Relaxed point defects in Te2Ta2O11 (Imm2)

Each is one defect in a periodic cell, named by the atoms that it adds and removes. Nearby atoms may have rearranged, and its site needn't be the most stable one. Unless it was free, the lattice is the bulk crystal's, which may come from another functional.

One O vacancy (O43Ta8Te8), relaxed in r2SCAN:
59
Lattice="-7.0806 8.2997 0 -7.0806 -8.2997 0 21.2417 0 9.4526" pbc="T T T"
O -8.264 -1.321 0.044
O -8.441 1.49 0.126
O -7.393 4.174 0.072
O -3.421 0.098 0.18
O -10.494 -0.038 0.54
Te -5.245 0.156 0.925
Te -1.71 -0.283 1.025
Te 1.745 -0.166 1.09
Te -8.81 0.027 1.35
O -6.963 0.16 1.837
O -0.091 -0.493 1.935
O -2.378 -1.767 2.035
O -4.868 -1.154 2.239
O -4.78 1.572 2.151
O -2.223 0.976 2.399
O 2.277 -1.301 2.52
O -2.098 6.909 2.591
O 4.926 1.254 2.74
O 2.227 1.559 2.713
Ta -3.579 -1.739 3.537
Ta -3.561 1.61 3.643
Ta 3.565 -1.718 3.871
Ta 3.466 1.704 3.985
O 2.329 5.22 4.195
O 4.866 -5.587 4.443
O 4.701 3.219 4.444
O -3.695 -0.077 4.464
O 2.15 -5.697 4.641
O 5.01 5.895 4.573
O 2.235 -2.911 4.674
O 4.858 -2.893 4.681
O 3.523 -0.073 4.765
O 7.117 -4.267 5.027
O 7.056 4.064 5.185
O 2.276 2.627 5.309
Te 5.247 4.45 5.738
Te 5.341 -4.331 5.808
Te 8.832 -3.936 5.846
Te 8.866 3.999 5.882
O 10.601 -3.595 6.566
O 8.247 -2.273 6.645
O 10.637 3.802 6.603
O 12.99 2.502 6.973
O 12.94 -2.599 7.077
O 5.427 3.005 7.123
O 5.731 -3.119 7.17
O 8.237 2.584 7.241
O 8.478 5.238 7.262
O 8.234 -4.489 7.614
Ta 13.817 -5.667 8.34
Ta 7.255 -2.626 8.335
Ta 14.181 -2.369 8.494
Ta 13.979 2.555 8.608
O 12.992 6.948 8.997
O 15.59 -1.219 9.122
O 15.494 1.455 9.063
O 13.991 -4.08 9.333
O 13.262 -7.069 9.413
O 8.565 -1.757 9.405
